Relaxed structures: Fm-3m NaCl(100) on Fm-3m SrF2(110)

3 cells of NaCl(100) on 2 of SrF2(110), with [011] along [1-10]; the film is strained by +4.0% and −1.9% in the plane and −0.2% along its normal. The learned potential PET-MAD placed the film on the substrate, for up to three pairs of terminations. DFT then relaxed up to 6 Å on each side of the interface, with the rest of the substrate held and the rest of the film rigid, and the same atoms of each slab alone.

The interface (21 Cl, 36 F, 21 Na and 18 Sr atoms), relaxed in r2SCAN+rVV10:
96
Lattice="4.0827 0 0 0 11.5477 0 0 0 50.4" pbc="T T F"
F 2.042 1.354 7.465
F 2.042 4.419 7.457
F 2.042 7.128 7.465
F 2.042 10.193 7.457
Sr 0 0 7.593
Sr 0 5.774 7.593
Sr 2.04 2.887 9.417
Sr 2.04 8.661 9.417
F 0.001 1.447 9.505
F 0.001 4.326 9.503
F 0.001 7.221 9.505
F 0.001 10.1 9.503
Sr 4.082 0 11.541
F 2.042 1.446 11.507
F 2.042 4.326 11.506
Sr 4.082 5.774 11.541
F 2.042 7.22 11.507
F 2.042 10.1 11.506
F 0 1.444 13.562
Sr 2.041 2.887 13.562
F 0 4.33 13.562
F 0 7.217 13.562
Sr 2.041 8.661 13.562
F 0 10.104 13.562
Sr 0 0 15.604
F 2.041 1.444 15.604
F 2.041 4.33 15.604
Sr 0 5.774 15.604
F 2.041 7.217 15.604
F 2.041 10.104 15.604
F 0 1.444 17.645
Sr 2.041 2.887 17.645
F 0 4.33 17.645
F 0 7.217 17.645
Sr 2.041 8.661 17.645
F 0 10.104 17.645
F 2.041 1.423 19.669
F 2.042 4.348 19.67
Sr 4.081 5.799 19.662
F 2.041 7.239 19.734
F 2.04 10.078 19.734
Sr 0 11.52 19.664
F 4.08 1.455 21.657
Sr 2.04 2.885 21.706
F 0 4.316 21.658
F 0 7.234 21.744
F 0 10.08 21.745
Sr 2.041 8.657 21.888
Sr 4.081 0.058 23.624
Sr 0.001 5.708 23.626
F 2.039 1.479 23.73
F 2.039 4.285 23.733
F 2.039 7.062 23.88
F 2.04 10.249 23.879
Na 2.038 2.877 25.663
Cl 4.08 8.653 26.183
Cl 4.076 0.925 26.345
Cl 4.075 4.828 26.344
Na 2.04 6.871 26.29
Na 2.038 10.438 26.289
Cl 2.031 2.874 29.044
Cl 2.031 6.735 29.046
Na 4.073 8.648 29.036
Cl 2.031 10.565 29.046
Na 4.07 0.994 29.071
Na 4.067 4.751 29.07
Cl 4.069 0.953 31.816
Na 2.028 2.877 31.816
Cl 4.069 4.802 31.816
Na 2.028 6.726 31.816
Cl 4.069 8.651 31.816
Na 2.028 10.576 31.816
Na 4.069 0.953 34.585
Cl 2.028 2.877 34.585
Na 4.069 4.802 34.585
Cl 2.028 6.726 34.585
Na 4.069 8.651 34.585
Cl 2.028 10.576 34.585
Cl 4.069 0.953 37.354
Na 2.028 2.877 37.354
Cl 4.069 4.802 37.354
Na 2.028 6.726 37.354
Cl 4.069 8.651 37.354
Na 2.028 10.576 37.354
Na 4.08 0.959 40.141
Cl 2.029 2.877 40.111
Na 4.08 4.808 40.141
Cl 2.029 6.726 40.111
Na 4.08 8.657 40.141
Cl 2.029 10.575 40.111
Na 2.03 2.877 42.839
Na 2.03 6.726 42.839
Na 2.03 10.575 42.839
Cl 4.071 0.95 42.943
Cl 4.071 4.8 42.943
Cl 4.071 8.649 42.943

The strained slab of Fm-3m NaCl(100) alone (21 Cl and 21 Na atoms), relaxed in r2SCAN+rVV10:
42
Lattice="4.0827 0 0 0 11.5477 0 0 0 30.24" pbc="T T F"
Cl 4.072 0.951 6.762
Cl 4.076 4.801 6.768
Cl 4.066 8.653 6.771
Na 2.034 2.879 6.875
Na 2.019 6.73 6.874
Na 2.031 10.572 6.875
Na 4.081 0.959 9.558
Cl 2.034 2.882 9.593
Na 4.079 4.809 9.56
Cl 2.033 6.728 9.593
Na 4.077 8.653 9.565
Cl 2.032 10.578 9.597
Cl 4.069 0.953 12.351
Na 2.028 2.877 12.351
Cl 4.069 4.802 12.351
Na 2.028 6.726 12.351
Cl 4.069 8.651 12.351
Na 2.028 10.576 12.351
Na 4.069 0.953 15.12
Cl 2.028 2.877 15.12
Na 4.069 4.802 15.12
Cl 2.028 6.726 15.12
Na 4.069 8.651 15.12
Cl 2.028 10.576 15.12
Cl 4.069 0.953 17.89
Na 2.028 2.877 17.89
Cl 4.069 4.802 17.89
Na 2.028 6.726 17.89
Cl 4.069 8.651 17.89
Na 2.028 10.576 17.89
Cl 2.029 2.877 20.646
Cl 2.029 6.726 20.646
Cl 2.029 10.575 20.646
Na 4.08 0.959 20.677
Na 4.08 4.808 20.677
Na 4.08 8.657 20.677
Na 2.03 2.877 23.374
Na 2.03 6.726 23.374
Na 2.03 10.575 23.374
Cl 4.071 0.95 23.478
Cl 4.071 4.8 23.478
Cl 4.071 8.649 23.478
